Relaxed structures from a DFT study of Ge on Ir's site at the 1/2⟨110⟩ 60° dislocation in Ir (Fm-3m)

They can include metastable forms and reference structures, such as a clean host or a free molecule. Learned potentials proposed many of the starting structures, and made any amorphous part.

The defect in the dipole's cell (GeIr629), relaxed in PBEsol with the first 420 atoms held:
630
Lattice="41.2196 0 -0.6772 1.2199 26.5685 0.7014 0 0 8.1259" pbc="T T T"
Ir 24.336 1.26 -0.314
Ir 35.643 3.057 -0.193
Ir 30.854 3.17 -0.224
Ir 26.027 3.374 -0.24
Ir 32.51 5.323 -0.163
Ir 27.737 5.492 -0.171
Ir 22.82 5.698 -0.175
Ir 40.429 3.069 -0.131
Ir 37.247 5.254 -0.142
Ir 34.148 7.5 -0.118
Ir 38.822 7.468 -0.115
Ir 29.502 7.641 -0.119
Ir 24.94 7.872 -0.109
Ir 20.484 8.04 -0.073
Ir 26.536 10.019 -0.053
Ir 16.011 7.983 0.024
Ir 21.998 10.23 -0.01
Ir 23.564 12.403 0.025
Ir 17.475 10.246 0.074
Ir 19.005 12.484 0.07
Ir 15.953 14.682 0.139
Ir 20.551 14.695 0.09
Ir 22.118 16.889 0.12
Ir 12.946 10.178 0.213
Ir 14.444 12.432 0.158
Ir 11.351 14.57 0.23
Ir 23.715 19.074 0.159
Ir 11.497 7.925 0.259
Ir 9.859 12.287 0.304
Ir 23.893 25.694 0.313
Ir 8.376 9.992 0.387
Ir 5.27 12.09 0.448
Ir 6.76 14.384 0.36
Ir 2.274 7.549 0.544
Ir 6.922 7.704 0.468
Ir 3.773 9.811 0.503
Ir 2.463 0.949 0.604
Ir 3.997 3.19 0.607
Ir 0.762 5.301 0.563
Ir 5.506 5.436 0.586
Ir 7.292 1.122 0.678
Ir 8.803 3.365 0.669
Ir 10.305 5.602 0.677
Ir 12.145 1.304 0.775
Ir 17.028 1.386 0.948
Ir 13.699 3.519 0.879
Ir 21.9 1.357 1.022
Ir 18.641 3.585 1.041
Ir 26.766 1.15 1.052
Ir 33.252 3.097 1.143
Ir 28.447 3.265 1.122
Ir 23.597 3.489 1.104
Ir 15.245 5.711 1.092
Ir 38.034 3.048 1.187
Ir 34.88 5.274 1.2
Ir 39.614 5.263 1.228
Ir 30.131 5.398 1.186
Ir 25.317 5.599 1.183
Ir 20.22 5.746 1.175
Ir 36.484 7.469 1.239
Ir 41.159 7.496 1.235
Ir 31.819 7.558 1.235
Ir 27.206 7.746 1.238
Ir 18.258 8.008 1.315
Ir 22.705 7.995 1.259
Ir 24.265 10.141 1.319
Ir 19.733 10.259 1.379
Ir 25.842 12.299 1.363
Ir 21.284 12.469 1.398
Ir 22.851 14.649 1.43
Ir 5.482 23.209 1.39
Ir 6.988 25.452 1.382
Ir 13.752 7.978 1.495
Ir 15.216 10.219 1.49
Ir 16.726 12.467 1.462
Ir 13.652 14.636 1.533
Ir 18.251 14.704 1.465
Ir 15.171 16.891 1.512
Ir 19.802 16.921 1.481
Ir 12.038 19.034 1.535
Ir 16.707 19.131 1.51
Ir 21.382 19.122 1.511
Ir 8.789 21.141 1.481
Ir 13.537 21.285 1.504
Ir 18.272 21.353 1.531
Ir 10.291 23.387 1.456
Ir 15.081 23.522 1.514
Ir 11.82 25.629 1.454
Ir 12.154 12.372 1.579
Ir 9.054 14.484 1.645
Ir 10.546 16.768 1.584
Ir 7.398 18.868 1.626
Ir 23.007 21.306 1.554
Ir 24.653 23.467 1.613
Ir 19.867 23.557 1.579
Ir 16.652 25.742 1.564
Ir 21.483 25.749 1.647
Ir 9.222 7.81 1.74
Ir 10.664 10.097 1.656
Ir 7.565 12.187 1.735
Ir 5.95 16.577 1.71
Ir 26.309 25.604 1.682
Ir 6.079 9.893 1.807
Ir 4.466 14.286 1.794
Ir 0.049 0.886 1.904
Ir 1.602 3.119 1.934
Ir 3.131 5.362 1.928
Ir 4.603 7.618 1.871
Ir 1.461 9.747 1.895
Ir 2.972 12.011 1.86
Ir 4.875 1.031 1.997
Ir 6.399 3.274 1.99
Ir 7.892 5.521 1.958
Ir 9.719 1.218 2.072
Ir 11.224 3.461 2.081
Ir 14.583 1.353 2.225
Ir 19.468 1.397 2.347
Ir 16.165 3.555 2.34
Ir 12.782 5.647 2.277
Ir 24.336 1.26 2.395
Ir 21.138 3.581 2.435
Ir 35.643 3.057 2.515
Ir 30.854 3.17 2.485
Ir 26.027 3.374 2.469
Ir 32.51 5.323 2.546
Ir 27.737 5.492 2.538
Ir 17.706 5.741 2.507
Ir 22.82 5.698 2.534
Ir 40.429 3.069 2.577
Ir 37.247 5.254 2.567
Ir 34.148 7.5 2.59
Ir 38.822 7.468 2.594
Ir 29.502 7.641 2.589
Ir 24.94 7.872 2.6
Ir 20.484 8.04 2.636
Ir 16.011 7.983 2.732
Ir 26.536 10.019 2.656
Ir 21.998 10.23 2.698
Ir 23.564 12.403 2.733
Ir 4.559 25.355 2.693
Ir 17.475 10.246 2.783
Ir 19.005 12.484 2.778
Ir 15.953 14.682 2.848
Ir 20.551 14.695 2.799
Ir 17.486 16.921 2.847
Ir 22.118 16.889 2.828
Ir 6.395 21.055 2.807
Ir 11.166 21.22 2.848
Ir 7.888 23.301 2.78
Ir 12.688 23.464 2.837
Ir 9.407 25.544 2.772
Ir 12.946 10.178 2.922
Ir 14.444 12.432 2.867
Ir 11.351 14.57 2.938
Ir 12.857 16.839 2.896
Ir 9.711 18.96 2.923
Ir 14.371 19.093 2.871
Ir 19.045 19.142 2.863
Ir 23.715 19.074 2.867
Ir 15.905 21.333 2.87
Ir 20.639 21.343 2.898
Ir 17.475 23.554 2.904
Ir 14.233 25.7 2.857
Ir 11.497 7.925 2.968
Ir 9.859 12.287 3.013
Ir 8.244 16.68 2.993
Ir 22.258 23.529 2.953
Ir 23.893 25.694 3.022
Ir 19.07 25.762 2.969
Ir 8.376 9.992 3.096
Ir 6.76 14.384 3.069
Ir 5.106 18.754 3.079
Ir 6.922 7.704 3.177
Ir 3.773 9.811 3.212
Ir 5.27 12.09 3.156
Ir 2.463 0.949 3.312
Ir 3.997 3.19 3.316
Ir 0.762 5.301 3.272
Ir 5.506 5.436 3.295
Ir 2.274 7.549 3.253
Ir 7.292 1.122 3.386
Ir 8.803 3.365 3.377
Ir 10.305 5.602 3.386
Ir 12.145 1.304 3.484
Ir 13.699 3.519 3.587
Ir 17.028 1.386 3.657
Ir 21.9 1.357 3.731
Ir 18.641 3.585 3.749
Ir 26.766 1.15 3.761
Ir 28.447 3.265 3.831
Ir 23.597 3.489 3.813
Ir 15.245 5.711 3.801
Ir 38.034 3.048 3.895
Ir 33.252 3.097 3.852
Ir 34.88 5.274 3.908
Ir 39.614 5.263 3.937
Ir 30.131 5.398 3.894
Ir 25.317 5.599 3.892
Ir 20.22 5.746 3.883
Ir 36.484 7.469 3.947
Ir 41.159 7.496 3.944
Ir 31.819 7.558 3.943
Ir 27.206 7.746 3.947
Ir 18.258 8.008 4.023
Ir 22.705 7.995 3.968
Ir 24.265 10.141 4.028
Ir 19.733 10.259 4.088
Ir 25.842 12.299 4.071
Ir 21.284 12.469 4.106
Ir 22.851 14.649 4.139
Ir 5.482 23.209 4.098
Ir 6.988 25.452 4.091
Ir 13.752 7.978 4.203
Ir 15.216 10.219 4.199
Ir 16.726 12.467 4.17
Ir 13.652 14.636 4.241
Ir 18.251 14.704 4.174
Ir 15.171 16.891 4.221
Ir 19.802 16.921 4.19
Ir 12.038 19.034 4.244
Ir 16.707 19.132 4.218
Ir 21.382 19.122 4.219
Ir 8.789 21.141 4.19
Ir 13.537 21.285 4.213
Ir 18.272 21.353 4.239
Ir 10.291 23.387 4.164
Ir 15.081 23.522 4.222
Ir 11.82 25.629 4.163
Ir 12.154 12.372 4.288
Ir 10.546 16.768 4.292
Ir 7.398 18.868 4.335
Ir 23.007 21.306 4.263
Ir 24.653 23.467 4.322
Ir 19.867 23.557 4.287
Ir 16.652 25.742 4.273
Ir 9.222 7.81 4.449
Ir 10.664 10.097 4.365
Ir 7.565 12.187 4.444
Ir 9.054 14.484 4.353
Ir 5.95 16.577 4.419
Ir 26.309 25.604 4.39
Ir 21.483 25.749 4.355
Ir 6.079 9.893 4.516
Ir 4.466 14.286 4.503
Ir 0.049 0.886 4.613
Ir 1.602 3.119 4.642
Ir 3.131 5.362 4.637
Ir 4.603 7.618 4.579
Ir 1.461 9.747 4.604
Ir 2.972 12.011 4.569
Ir 4.875 1.031 4.705
Ir 6.399 3.274 4.699
Ir 7.892 5.521 4.667
Ir 9.719 1.218 4.78
Ir 11.224 3.461 4.79
Ir 14.583 1.353 4.933
Ir 16.165 3.555 5.048
Ir 12.782 5.647 4.985
Ir 24.336 1.26 5.103
Ir 19.468 1.397 5.056
Ir 21.138 3.581 5.144
Ir 35.643 3.057 5.224
Ir 30.854 3.17 5.194
Ir 26.027 3.374 5.178
Ir 27.737 5.492 5.246
Ir 17.706 5.741 5.216
Ir 22.82 5.698 5.243
Ir 40.429 3.069 5.286
Ir 32.51 5.323 5.254
Ir 37.247 5.254 5.275
Ir 34.148 7.5 5.299
Ir 38.822 7.468 5.302
Ir 29.502 7.641 5.298
Ir 24.94 7.872 5.308
Ir 20.484 8.04 5.344
Ir 16.011 7.983 5.441
Ir 26.536 10.019 5.365
Ir 21.998 10.23 5.407
Ir 23.564 12.403 5.442
Ir 4.559 25.355 5.402
Ir 17.475 10.246 5.492
Ir 19.005 12.484 5.487
Ir 20.551 14.695 5.508
Ir 22.118 16.889 5.537
Ir 6.395 21.055 5.516
Ir 7.888 23.301 5.489
Ir 12.688 23.464 5.546
Ir 9.407 25.544 5.481
Ir 12.946 10.178 5.63
Ir 14.444 12.432 5.576
Ir 11.351 14.57 5.647
Ir 15.953 14.682 5.556
Ir 12.857 16.839 5.605
Ir 17.486 16.921 5.556
Ir 9.711 18.96 5.631
Ir 14.371 19.093 5.58
Ir 19.045 19.142 5.572
Ir 23.715 19.074 5.576
Ir 11.166 21.22 5.557
Ir 15.905 21.333 5.579
Ir 20.639 21.343 5.607
Ir 17.475 23.554 5.613
Ir 14.233 25.7 5.565
Ir 11.497 7.925 5.676
Ir 9.859 12.287 5.722
Ir 8.244 16.68 5.702
Ir 22.258 23.529 5.662
Ir 23.893 25.694 5.73
Ir 19.07 25.762 5.678
Ir 8.376 9.992 5.804
Ir 6.76 14.384 5.778
Ir 5.106 18.754 5.788
Ir 6.922 7.704 5.885
Ir 3.773 9.811 5.921
Ir 5.27 12.09 5.865
Ir 2.463 0.949 6.021
Ir 3.997 3.19 6.024
Ir 0.762 5.301 5.981
Ir 5.506 5.436 6.003
Ir 2.274 7.549 5.961
Ir 7.292 1.122 6.095
Ir 8.803 3.365 6.086
Ir 10.305 5.602 6.094
Ir 12.145 1.304 6.192
Ir 13.699 3.519 6.296
Ir 17.028 1.386 6.366
Ir 21.9 1.357 6.439
Ir 26.766 1.15 6.47
Ir 28.447 3.265 6.539
Ir 23.597 3.489 6.521
Ir 18.641 3.585 6.458
Ir 15.245 5.711 6.509
Ir 38.034 3.048 6.604
Ir 33.252 3.097 6.561
Ir 34.88 5.274 6.617
Ir 39.614 5.263 6.645
Ir 30.131 5.398 6.603
Ir 25.317 5.599 6.6
Ir 20.22 5.746 6.592
Ir 36.484 7.469 6.656
Ir 41.159 7.496 6.652
Ir 31.819 7.558 6.652
Ir 27.206 7.746 6.655
Ir 18.258 8.008 6.732
Ir 22.705 7.995 6.677
Ir 24.265 10.141 6.737
Ir 19.733 10.259 6.796
Ir 25.842 12.299 6.78
Ir 21.284 12.469 6.815
Ir 22.851 14.649 6.848
Ir 5.482 23.209 6.807
Ir 6.988 25.452 6.799
Ir 13.752 7.978 6.912
Ir 15.216 10.219 6.908
Ir 16.726 12.467 6.879
Ir 18.251 14.704 6.882
Ir 15.171 16.891 6.929
Ir 19.802 16.921 6.899
Ir 16.707 19.132 6.927
Ir 21.382 19.122 6.928
Ir 8.789 21.141 6.899
Ir 13.537 21.285 6.922
Ir 18.272 21.353 6.948
Ir 10.291 23.387 6.873
Ir 15.081 23.522 6.931
Ir 11.82 25.629 6.871
Ir 12.154 12.372 6.997
Ir 13.652 14.636 6.95
Ir 10.546 16.768 7.001
Ir 7.398 18.868 7.043
Ir 12.038 19.034 6.952
Ir 23.007 21.306 6.971
Ir 24.653 23.467 7.03
Ir 19.867 23.557 6.996
Ir 16.652 25.742 6.982
Ir 10.664 10.097 7.074
Ir 9.054 14.484 7.062
Ir 5.95 16.577 7.128
Ir 26.309 25.604 7.099
Ir 21.483 25.749 7.064
Ir 9.222 7.81 7.158
Ir 6.079 9.893 7.224
Ir 7.565 12.187 7.153
Ir 4.466 14.286 7.211
Ir 0.049 0.886 7.322
Ir 3.131 5.362 7.346
Ir 4.603 7.618 7.288
Ir 1.461 9.747 7.313
Ir 2.972 12.011 7.277
Ir 4.875 1.031 7.414
Ir 1.602 3.119 7.351
Ir 6.399 3.274 7.407
Ir 7.892 5.521 7.376
Ir 9.719 1.218 7.489
Ir 11.224 3.461 7.498
Ir 14.583 1.353 7.642
Ir 12.782 5.647 7.694
Ir 19.468 1.397 7.765
Ir 16.165 3.555 7.757
Ir 21.138 3.581 7.852
Ir 17.706 5.741 7.925
Ir 4.559 25.355 8.11
Ir 6.395 21.055 8.225
Ir 7.888 23.301 8.198
Ir 9.407 25.544 8.19
Ir 12.857 16.839 8.313
Ir 17.486 16.921 8.265
Ir 9.711 18.96 8.34
Ir 14.371 19.093 8.289
Ir 19.045 19.142 8.28
Ir 11.166 21.22 8.266
Ir 15.905 21.333 8.287
Ir 20.639 21.343 8.316
Ir 12.688 23.464 8.254
Ir 17.475 23.554 8.321
Ir 14.233 25.7 8.274
Ir 8.244 16.68 8.411
Ir 22.258 23.529 8.371
Ir 19.07 25.762 8.387
Ir 5.106 18.754 8.497
Ir 34.02 0.873 -0.259
Ir 29.191 1.041 -0.291
Ir 38.846 0.853 -0.19
Ir 35.735 9.692 -0.086
Ir 40.366 9.702 -0.112
Ir 31.112 9.807 -0.073
Ir 37.293 11.897 -0.064
Ir 38.821 14.134 -0.055
Ir 40.334 16.381 -0.078
Ir 41.798 18.628 -0.054
Ir 32.692 11.976 -0.036
Ir 28.119 12.185 -0.007
Ir 34.265 14.149 -0.001
Ir 29.71 14.355 0.035
Ir 35.822 16.335 0.01
Ir 25.146 14.571 0.064
Ir 31.299 16.519 0.083
Ir 26.731 16.742 0.108
Ir 37.24 18.609 0.121
Ir 32.946 18.662 0.155
Ir 28.347 18.904 0.161
Ir 35.209 20.826 0.227
Ir 30.176 21.049 0.213
Ir 25.383 21.24 0.207
Ir 40.239 20.882 0.27
Ir 36.82 23.012 0.345
Ir 31.904 23.161 0.288
Ir 27.056 23.379 0.269
Ir 28.732 25.497 0.339
Ir 3.661 16.478 0.444
Ir 38.46 25.211 0.429
Ir 33.597 25.279 0.372
Ir 2.171 14.212 0.514
Ir 41.782 23.074 0.467
Ir 0.67 11.953 0.551
Ir 36.43 0.847 1.121
Ir 31.61 0.941 1.077
Ir 33.42 9.735 1.275
Ir 38.052 9.678 1.258
Ir 28.818 9.907 1.289
Ir 34.99 11.923 1.307
Ir 39.591 11.913 1.263
Ir 30.403 12.08 1.334
Ir 36.544 14.117 1.329
Ir 41.102 14.161 1.252
Ir 38.065 16.365 1.328
Ir 3.972 20.984 1.345
Ir 2.133 25.278 1.272
Ir 31.983 14.226 1.372
Ir 27.432 14.469 1.405
Ir 33.56 16.369 1.405
Ir 29.023 16.635 1.45
Ir 39.526 18.624 1.395
Ir 24.429 16.829 1.468
Ge 35.073 18.654 1.521
Ir 30.649 18.789 1.504
Ir 26.04 19.001 1.513
Ir 32.607 20.938 1.574
Ir 37.781 20.875 1.594
Ir 27.77 21.153 1.566
Ir 29.47 23.275 1.632
Ir 34.35 23.034 1.666
Ir 39.33 23.047 1.745
Ir 36.027 25.218 1.749
Ir 31.16 25.386 1.705
Ir 40.913 25.244 1.848
Ir 1.382 16.411 1.884
Ir 2.834 18.653 1.853
Ir 34.019 0.873 2.45
Ir 29.191 1.041 2.417
Ir 1.479 20.937 2.428
Ir 38.851 0.857 2.519
Ir 35.734 9.691 2.622
Ir 40.367 9.702 2.597
Ir 31.112 9.808 2.635
Ir 37.293 11.894 2.639
Ir 38.821 14.135 2.649
Ir 40.332 16.381 2.628
Ir 41.799 18.626 2.645
Ir 32.691 11.976 2.676
Ir 28.119 12.183 2.701
Ir 34.266 14.154 2.708
Ir 29.71 14.354 2.744
Ir 35.812 16.35 2.721
Ir 3.047 23.115 2.667
Ir 25.146 14.571 2.772
Ir 31.295 16.512 2.787
Ir 26.73 16.741 2.815
Ir 32.902 18.649 2.849
Ir 37.264 18.599 2.789
Ir 28.348 18.903 2.861
Ir 30.176 21.048 2.922
Ir 25.382 21.239 2.915
Ir 35.268 20.895 2.975
Ir 40.244 20.884 2.983
Ir 31.901 23.158 2.995
Ir 27.056 23.379 2.979
Ir 28.733 25.498 3.048
Ir 36.858 23.03 3.051
Ir 38.471 25.22 3.138
Ir 33.596 25.278 3.077
Ir 2.171 14.212 3.223
Ir 3.662 16.478 3.153
Ir 41.783 23.075 3.179
Ir 0.67 11.953 3.261
Ir 36.432 0.847 3.83
Ir 31.61 0.939 3.787
Ir 33.42 9.735 3.983
Ir 38.051 9.683 3.969
Ir 28.818 9.905 3.998
Ir 34.991 11.916 4.014
Ir 39.59 11.915 3.971
Ir 30.4 12.072 4.043
Ir 36.547 14.114 4.034
Ir 41.102 14.162 3.959
Ir 38.076 16.358 4.038
Ir 2.133 25.279 3.982
Ir 31.986 14.236 4.079
Ir 27.432 14.467 4.113
Ir 33.56 16.399 4.117
Ir 39.539 18.616 4.087
Ir 3.97 20.984 4.054
Ir 29.017 16.631 4.158
Ir 24.43 16.829 4.177
Ir 35.079 18.568 4.243
Ir 30.626 18.784 4.208
Ir 26.047 19.001 4.224
Ir 32.633 20.943 4.283
Ir 37.774 20.864 4.303
Ir 27.769 21.151 4.274
Ir 29.47 23.274 4.341
Ir 34.34 23.054 4.376
Ir 31.158 25.388 4.414
Ir 39.319 23.045 4.453
Ir 36.03 25.22 4.457
Ir 1.382 16.412 4.591
Ir 2.831 18.654 4.564
Ir 40.909 25.241 4.557
Ir 29.189 1.041 5.126
Ir 1.474 20.934 5.136
Ir 34.019 0.874 5.159
Ir 38.849 0.855 5.228
Ir 35.735 9.689 5.331
Ir 40.367 9.703 5.306
Ir 31.113 9.808 5.344
Ir 37.289 11.911 5.349
Ir 40.336 16.377 5.336
Ir 32.691 11.979 5.383
Ir 28.117 12.183 5.41
Ir 34.265 14.148 5.415
Ir 38.825 14.136 5.358
Ir 35.831 16.326 5.435
Ir 41.776 18.63 5.368
Ir 3.043 23.114 5.375
Ir 29.711 14.352 5.453
Ir 25.147 14.572 5.481
Ir 31.289 16.512 5.499
Ir 26.731 16.743 5.525
Ir 37.315 18.573 5.499
Ir 32.855 18.653 5.558
Ir 28.368 18.903 5.578
Ir 30.18 21.049 5.629
Ir 25.381 21.24 5.624
Ir 35.21 20.873 5.658
Ir 40.228 20.885 5.69
Ir 31.895 23.161 5.704
Ir 27.056 23.379 5.687
Ir 36.832 23.019 5.763
Ir 38.464 25.215 5.848
Ir 33.601 25.269 5.787
Ir 28.732 25.497 5.756
Ir 2.17 14.212 5.932
Ir 3.661 16.477 5.861
Ir 41.781 23.071 5.887
Ir 0.67 11.953 5.969
Ir 36.431 0.846 6.539
Ir 31.609 0.943 6.494
Ir 33.42 9.734 6.692
Ir 38.05 9.684 6.674
Ir 28.817 9.905 6.706
Ir 34.991 11.915 6.724
Ir 39.59 11.915 6.68
Ir 30.399 12.071 6.75
Ir 36.547 14.108 6.742
Ir 41.102 14.162 6.67
Ir 38.082 16.355 6.749
Ir 2.131 25.277 6.69
Ir 31.984 14.234 6.791
Ir 27.432 14.468 6.822
Ir 33.558 16.392 6.828
Ir 35.095 18.521 6.809
Ir 39.532 18.625 6.828
Ir 3.972 20.985 6.762
Ir 29.017 16.632 6.87
Ir 24.429 16.828 6.885
Ir 30.638 18.79 6.94
Ir 26.044 19.001 6.929
Ir 32.618 20.94 6.981
Ir 37.766 20.86 7.005
Ir 27.772 21.151 6.982
Ir 29.473 23.275 7.05
Ir 34.342 23.045 7.092
Ir 31.161 25.388 7.121
Ir 39.316 23.041 7.16
Ir 36.028 25.217 7.166
Ir 1.382 16.413 7.3
Ir 2.832 18.654 7.266
Ir 40.907 25.241 7.265
Ir 1.485 20.937 7.846
Ir 3.049 23.116 8.085
